Relaxed structures: P63/mmc MoTe2(0001) on R-3c IrF3(0001)

7 cells of MoTe2(0001) on 4 of IrF3(0001), with [1-540] along [2-1-10]; the film is strained by +4.2% and +4.2% in the plane and −2.7% along its normal. The learned potential PET-MAD placed the film on the substrate, for up to three pairs of terminations. DFT then relaxed up to 6 Å on each side of the interface, with the rest of the substrate held and the rest of the film rigid, and the same atoms of each slab alone.

The interface (96 F, 32 Ir, 28 Mo and 56 Te atoms), relaxed in r2SCAN+rVV10:
212
Lattice="4.8882 8.4665 0 -9.7763 0 0 0 0 57.6" pbc="T T F"
F -8.791 0.244 7.159
F -3.903 0.244 7.159
F -7.937 3.008 7.287
F -3.049 3.008 7.287
Ir -4.763 2.086 7.416
Ir 0.125 2.086 7.416
F -6.418 0.984 7.527
F -1.53 0.984 7.527
F -5.605 3.898 7.607
F -0.717 3.898 7.607
F -3.096 5.57 7.607
F 1.792 5.57 7.607
F -0.995 6.98 7.792
F 3.893 6.98 7.792
Ir -7.262 4.221 8.713
Ir -2.374 4.221 8.713
Ir -0.247 8.421 8.717
Ir 4.642 8.421 8.717
F -4.053 4.272 9.836
F 0.835 4.272 9.836
F -6.492 2.744 9.908
F -1.604 2.744 9.908
F -4.108 7.122 9.855
F 0.78 7.122 9.855
F -4.155 1.344 10.023
F 0.733 1.344 10.023
F -1.68 5.597 9.994
F 3.208 5.597 9.994
F -1.677 8.319 10.079
F 3.212 8.319 10.079
Ir -7.351 1.391 11.111
Ir -2.462 1.391 11.111
Ir -4.879 5.655 11.064
Ir 0.009 5.655 11.064
F -8.197 0 12.242
F -3.309 0 12.242
F -5.678 1.367 12.242
F -0.789 1.367 12.242
F -3.234 2.866 12.242
F 1.655 2.866 12.242
F -5.753 4.233 12.242
F -0.865 4.233 12.242
F -3.234 5.601 12.242
F 1.655 5.601 12.242
F -0.789 7.099 12.242
F 4.099 7.099 12.242
Ir -4.888 2.822 13.376
Ir 0 2.822 13.376
Ir -2.444 7.056 13.376
Ir 2.444 7.056 13.376
F -6.543 0.044 14.51
F -1.655 0.044 14.51
F -8.911 1.411 14.51
F -4.023 1.411 14.51
F -6.543 2.778 14.51
F -1.655 2.778 14.51
F -4.099 4.277 14.51
F 0.79 4.277 14.51
F -6.467 5.644 14.51
F -1.579 5.644 14.51
F -4.099 7.012 14.51
F 0.79 7.012 14.51
Ir -4.888 0 15.643
Ir 0 0 15.643
Ir -2.444 4.233 15.643
Ir 2.444 4.233 15.643
F -5.678 1.455 16.777
F -0.789 1.455 16.777
F -3.309 2.822 16.777
F 1.579 2.822 16.777
F -5.678 4.19 16.777
F -0.789 4.19 16.777
F -3.234 5.688 16.777
F 1.655 5.688 16.777
F -0.865 7.056 16.777
F 4.023 7.056 16.777
F -3.234 8.423 16.777
F 1.655 8.423 16.777
Ir -7.332 1.411 17.911
Ir -2.444 1.411 17.911
Ir -4.888 5.644 17.911
Ir 0 5.644 17.911
F 0.774 1.362 19.001
F -6.481 2.879 18.974
F -1.687 2.871 19.049
F -3.988 4.267 19.049
F 3.198 5.66 19.017
F -1.593 8.443 19.034
F 3.248 8.393 19.007
F -4.059 1.349 19.089
F 0.893 4.28 19.061
F -1.62 5.609 19.097
F -4.052 7.06 19.07
F 0.746 7.103 19.065
Ir 0.006 2.832 20.119
Ir -4.858 2.845 20.156
Ir 2.374 7.043 20.235
Ir -2.415 7.062 20.246
F -0.935 1.325 21.053
F -7.993 2.865 21.058
F -5.678 4.424 21.093
F -5.658 1.358 21.249
F -8.178 0.039 21.271
F -3.244 2.859 21.34
F -0.789 4.28 21.264
F 3.976 6.911 21.427
F 1.593 8.464 21.448
F -3.231 5.702 21.485
F 1.53 5.701 21.464
F -0.849 7.145 21.526
Ir -0.085 0.011 22.346
Ir -7.199 4.236 22.361
Ir -2.349 4.239 22.547
Ir -4.882 0.123 22.668
F 0.79 1.633 22.937
F -6.146 2.802 23.207
F -1.681 0.073 23.545
F -1.405 2.767 23.477
F -6.45 5.441 23.664
F -4.166 7.404 23.744
F -3.935 1.518 23.763
F -3.786 4.244 23.82
F -1.426 5.374 23.797
F -6.504 0.256 23.938
F 1.303 3.766 23.923
F 0.647 7.366 24.038
Ir -7.602 1.944 24.368
Ir -2.095 1.528 24.988
Te 0.285 1.256 26.109
Te -5.515 6.078 26.234
Te -2.733 3.701 26.301
Te 0.727 4.912 26.346
Te -2.048 7.202 26.308
Te 1.446 8.38 26.427
Te -6.299 2.445 26.462
Mo -2.081 1.642 28.005
Mo -4.826 4.117 28.02
Mo -4.141 7.663 28.002
Mo -5.598 0.374 28.065
Mo 1.352 2.912 28.109
Mo -1.306 5.281 28.105
Mo 2.225 6.389 28.081
Te -0.022 1.214 29.735
Te -3.439 0.009 29.768
Te -6.248 2.466 29.778
Te -2.75 3.628 29.775
Te -5.482 6.07 29.818
Te -2.089 7.282 29.826
Te 0.747 4.891 29.882
Te -5.573 0.424 33.264
Te -2.081 1.633 33.264
Te 1.41 2.843 33.264
Te -4.875 4.052 33.264
Te -1.383 5.262 33.264
Te 2.109 6.471 33.264
Te -4.176 7.681 33.264
Mo -3.477 0.019 35.015
Mo 0.015 1.228 35.015
Mo -6.27 2.438 35.015
Mo -2.779 3.647 35.015
Mo 0.713 4.857 35.015
Mo -5.572 6.066 35.015
Mo -2.08 7.276 35.015
Te -5.574 0.42 36.767
Te -2.083 1.63 36.767
Te 1.409 2.839 36.767
Te -4.876 4.049 36.767
Te -1.384 5.258 36.767
Te 2.107 6.468 36.767
Te -4.177 7.677 36.767
Te -3.479 0.018 40.189
Te 0.012 1.227 40.189
Te -6.273 2.437 40.189
Te -2.781 3.647 40.189
Te 0.71 4.856 40.189
Te -5.574 6.066 40.189
Te -2.083 7.275 40.189
Mo -5.575 0.421 41.94
Mo -2.084 1.631 41.94
Mo 1.408 2.84 41.94
Mo -4.877 4.05 41.94
Mo -1.386 5.26 41.94
Mo 2.106 6.469 41.94
Mo -4.179 7.678 41.94
Te -3.478 0.016 43.689
Te 0.013 1.226 43.689
Te -6.272 2.435 43.689
Te -2.78 3.645 43.689
Te 0.712 4.854 43.689
Te -5.573 6.064 43.689
Te -2.082 7.273 43.689
Te -5.572 0.428 47.057
Te -2.08 1.637 47.057
Te 1.411 2.847 47.057
Te -4.874 4.056 47.057
Te -1.382 5.266 47.057
Te 2.109 6.475 47.057
Te -4.176 7.685 47.057
Mo -3.477 0.023 48.801
Mo 0.015 1.233 48.801
Mo -6.27 2.442 48.801
Mo -2.779 3.652 48.801
Mo 0.713 4.862 48.801
Mo -5.572 6.071 48.801
Mo -2.08 7.28 48.801
Te -5.572 0.423 50.548
Te -2.081 1.633 50.548
Te 1.411 2.842 50.548
Te -4.874 4.052 50.548
Te -1.382 5.261 50.548
Te 2.109 6.471 50.548
Te -4.176 7.68 50.548

The strained slab of P63/mmc MoTe2(0001) alone (28 Mo and 56 Te atoms), relaxed in r2SCAN+rVV10:
84
Lattice="4.8882 8.4665 0 -9.7763 0 0 0 0 38.4" pbc="T T F"
Te -4.912 0.387 7.108
Te -1.42 1.597 7.108
Te -7.705 2.806 7.108
Te -4.214 4.016 7.108
Te -0.722 5.225 7.108
Te 2.769 6.435 7.108
Te -3.515 7.644 7.108
Mo 0.675 1.195 8.848
Mo -5.609 2.404 8.848
Mo -2.118 3.614 8.848
Mo 1.374 4.823 8.848
Mo -4.911 6.033 8.848
Mo -1.419 7.242 8.848
Mo 2.072 8.452 8.848
Te -4.912 0.388 10.589
Te -1.421 1.597 10.589
Te -7.705 2.807 10.589
Te -4.214 4.016 10.589
Te -0.722 5.226 10.589
Te 2.769 6.436 10.589
Te -3.515 7.645 10.589
Te 0.677 1.193 13.988
Te -5.607 2.402 13.988
Te -2.116 3.612 13.988
Te 1.376 4.822 13.988
Te -4.909 6.031 13.988
Te -1.417 7.24 13.988
Te 2.074 8.45 13.988
Mo -4.907 0.387 15.739
Mo -1.416 1.596 15.739
Mo -7.7 2.806 15.739
Mo -4.209 4.015 15.739
Mo -0.717 5.225 15.739
Mo 2.774 6.434 15.739
Mo -3.51 7.644 15.739
Te 0.68 1.19 17.49
Te -5.605 2.4 17.49
Te -2.113 3.609 17.49
Te 1.378 4.819 17.49
Te -4.907 6.028 17.49
Te -1.415 7.238 17.49
Te 2.076 8.447 17.49
Te -4.908 0.384 20.912
Te -1.416 1.594 20.912
Te -7.701 2.803 20.912
Te -4.209 4.013 20.912
Te -0.718 5.222 20.912
Te 2.774 6.432 20.912
Te -3.511 7.641 20.912
Mo 0.678 1.19 22.663
Mo -5.607 2.399 22.663
Mo -2.115 3.609 22.663
Mo 1.376 4.818 22.663
Mo -4.908 6.028 22.663
Mo -1.417 7.237 22.663
Mo 2.075 8.447 22.663
Te -4.906 0.384 24.413
Te -1.414 1.594 24.413
Te -7.699 2.803 24.413
Te -4.207 4.013 24.413
Te -0.716 5.222 24.413
Te 2.776 6.432 24.413
Te -3.509 7.641 24.413
Te 0.674 1.196 27.78
Te -5.61 2.405 27.78
Te -2.119 3.615 27.78
Te 1.373 4.824 27.78
Te -4.912 6.034 27.78
Te -1.421 7.243 27.78
Te 2.071 8.453 27.78
Mo -4.911 0.389 29.525
Mo -1.42 1.599 29.525
Mo -7.704 2.808 29.525
Mo -4.213 4.018 29.525
Mo -0.721 5.227 29.525
Mo 2.77 6.436 29.525
Mo -3.514 7.646 29.525
Te 0.678 1.193 31.272
Te -5.607 2.403 31.272
Te -2.115 3.612 31.272
Te 1.376 4.822 31.272
Te -4.908 6.031 31.272
Te -1.417 7.241 31.272
Te 2.075 8.45 31.272

The interface (96 F, 32 Ir, 28 Mo and 56 Te atoms), relaxed in r2SCAN+rVV10:
212
Lattice="4.8882 8.4665 0 -9.7763 0 0 0 0 57.6" pbc="T T F"
F -5.89 3.085 7.206
F -1.002 3.085 7.206
F -1.847 5.854 7.284
F 3.041 5.854 7.284
Ir -5.022 4.928 7.444
Ir -0.134 4.928 7.444
F -3.371 3.816 7.57
F 1.517 3.816 7.57
F -4.17 6.734 7.625
F 0.719 6.734 7.625
F -1.794 8.405 7.622
F 3.094 8.405 7.622
F -8.799 1.347 7.808
F -3.911 1.347 7.808
Ir -2.508 7.048 8.729
Ir 2.38 7.048 8.729
Ir -4.644 2.783 8.753
Ir 0.244 2.783 8.753
F -5.668 1.48 9.883
F -0.78 1.48 9.883
F -3.28 5.569 9.934
F 1.609 5.569 9.934
F -0.826 7.103 9.857
F 4.062 7.103 9.857
F -3.203 8.415 10.018
F 1.685 8.415 10.018
F -8.084 2.677 10.097
F -3.195 2.677 10.097
F -5.617 4.165 10.058
F -0.728 4.165 10.058
Ir -4.891 0.01 11.089
Ir -0.003 0.01 11.089
Ir -7.311 4.212 11.134
Ir -2.423 4.212 11.134
F -4.099 1.455 12.263
F 0.79 1.455 12.263
F -6.467 2.822 12.263
F -1.579 2.822 12.263
F -4.099 4.19 12.263
F 0.79 4.19 12.263
F -1.655 5.688 12.263
F 3.234 5.688 12.263
F -4.023 7.056 12.263
F 0.865 7.056 12.263
F -1.655 8.423 12.263
F 3.234 8.423 12.263
Ir -7.332 1.411 13.397
Ir -2.444 1.411 13.397
Ir -4.888 5.644 13.397
Ir 0 5.644 13.397
F -8.197 0 14.53
F -3.309 0 14.53
F -5.678 1.367 14.53
F -0.789 1.367 14.53
F -3.234 2.866 14.53
F 1.655 2.866 14.53
F -5.753 4.233 14.53
F -0.865 4.233 14.53
F -3.234 5.601 14.53
F 1.655 5.601 14.53
F -0.789 7.099 14.53
F 4.099 7.099 14.53
Ir -4.888 2.822 15.664
Ir 0 2.822 15.664
Ir -2.444 7.056 15.664
Ir 2.444 7.056 15.664
F -6.543 0.044 16.798
F -1.655 0.044 16.798
F -8.911 1.411 16.798
F -4.023 1.411 16.798
F -6.543 2.778 16.798
F -1.655 2.778 16.798
F -4.099 4.277 16.798
F 0.79 4.277 16.798
F -6.467 5.644 16.798
F -1.579 5.644 16.798
F -4.099 7.012 16.798
F 0.79 7.012 16.798
Ir -4.888 0 17.931
Ir 0 0 17.931
Ir -2.444 4.233 17.931
Ir 2.444 4.233 17.931
F -3.325 2.816 19.048
F 1.65 5.71 19.025
F -5.677 1.439 19.085
F -0.807 1.441 19.072
F -8.165 2.786 19.053
F -5.688 4.209 19.08
F -0.79 4.199 19.066
F -3.219 5.672 19.086
F -0.886 7.091 19.077
F 4.041 7.063 19.079
F -3.233 8.421 19.068
F 1.652 8.416 19.052
Ir -7.329 1.386 20.235
Ir -2.472 1.409 20.199
Ir -4.875 5.653 20.222
Ir 0.009 5.674 20.174
F 0.866 4.216 21.218
F 0.831 7.173 21.228
F -8.984 1.367 21.334
F -4.138 1.439 21.329
F -1.656 2.85 21.277
F 3.238 5.662 21.32
F -1.571 0.052 21.372
F -6.59 2.847 21.399
F -4.042 4.243 21.358
F -1.596 5.602 21.36
F -4.012 7.052 21.363
F -1.643 8.43 21.416
Ir -0.011 2.841 22.413
Ir -4.941 2.858 22.539
Ir 2.423 7.12 22.478
Ir -2.403 6.989 22.602
F 1.422 5.708 23.379
F -0.863 4.228 23.474
F -0.727 1.516 23.605
F -3.271 2.771 23.599
F 1.491 3.103 23.649
F -5.718 1.573 23.725
F -5.723 4.207 23.688
F 3.868 7.056 23.739
F -3.229 8.339 23.677
F 1.629 8.356 23.71
F -3.119 5.53 23.767
F -0.94 6.999 23.842
Ir -2.23 3.937 25.01
Ir 1.63 4.692 25.104
Te -4.911 0.398 26.226
Te -1.472 1.669 26.175
Te -7.569 2.566 26.349
Te -4.386 4.054 26.349
Te -0.602 5.332 26.342
Te 2.855 6.561 26.32
Te -3.515 7.635 26.311
Mo -2.913 0.058 28.029
Mo 0.612 1.171 28.027
Mo -2.152 3.675 27.961
Mo 1.511 4.775 27.992
Mo -1.416 7.345 28.037
Mo -5.521 2.303 28.121
Mo -4.86 6.073 28.09
Te -1.478 1.678 29.727
Te -0.659 5.231 29.691
Te -7.706 2.766 29.774
Te -4.166 4.027 29.805
Te 2.768 6.464 29.765
Te -3.501 7.69 29.825
Te -4.886 0.355 29.875
Te 0.692 1.201 33.246
Te -5.593 2.411 33.246
Te -2.102 3.62 33.246
Te 1.39 4.83 33.246
Te -4.895 6.039 33.246
Te -1.403 7.249 33.246
Te 2.088 8.458 33.246
Mo -4.893 0.395 34.997
Mo -1.401 1.604 34.997
Mo -7.686 2.814 34.997
Mo -4.195 4.023 34.997
Mo -0.703 5.233 34.997
Mo 2.788 6.442 34.997
Mo -3.496 7.652 34.997
Te -9.082 1.199 36.749
Te -5.591 2.408 36.749
Te -2.099 3.618 36.749
Te 1.392 4.827 36.749
Te -4.893 6.037 36.749
Te -1.401 7.246 36.749
Te 2.091 8.456 36.749
Te -4.893 0.392 40.171
Te -1.402 1.602 40.171
Te -7.687 2.811 40.171
Te -4.195 4.021 40.171
Te -0.704 5.23 40.171
Te 2.788 6.44 40.171
Te -3.497 7.649 40.171
Mo 0.692 1.198 41.922
Mo -5.593 2.408 41.922
Mo -2.101 3.617 41.922
Mo 1.391 4.827 41.922
Mo -4.894 6.036 41.922
Mo -1.403 7.245 41.922
Mo 2.089 8.455 41.922
Te -4.891 0.393 43.672
Te -1.4 1.602 43.672
Te -7.685 2.811 43.672
Te -4.193 4.021 43.672
Te -0.702 5.231 43.672
Te 2.79 6.44 43.672
Te -3.495 7.649 43.672
Te 0.688 1.204 47.039
Te -5.596 2.413 47.039
Te -2.105 3.623 47.039
Te 1.387 4.833 47.039
Te -4.898 6.042 47.039
Te -1.406 7.252 47.039
Te 2.085 8.461 47.039
Mo -4.897 0.397 48.783
Mo -1.405 1.607 48.783
Mo -7.69 2.816 48.783
Mo -4.199 4.026 48.783
Mo -0.707 5.235 48.783
Mo 2.784 6.445 48.783
Mo -3.5 7.654 48.783
Te 0.692 1.202 50.53
Te -5.593 2.411 50.53
Te -2.101 3.621 50.53
Te 1.391 4.83 50.53
Te -4.894 6.04 50.53
Te -1.403 7.249 50.53
Te 2.089 8.459 50.53
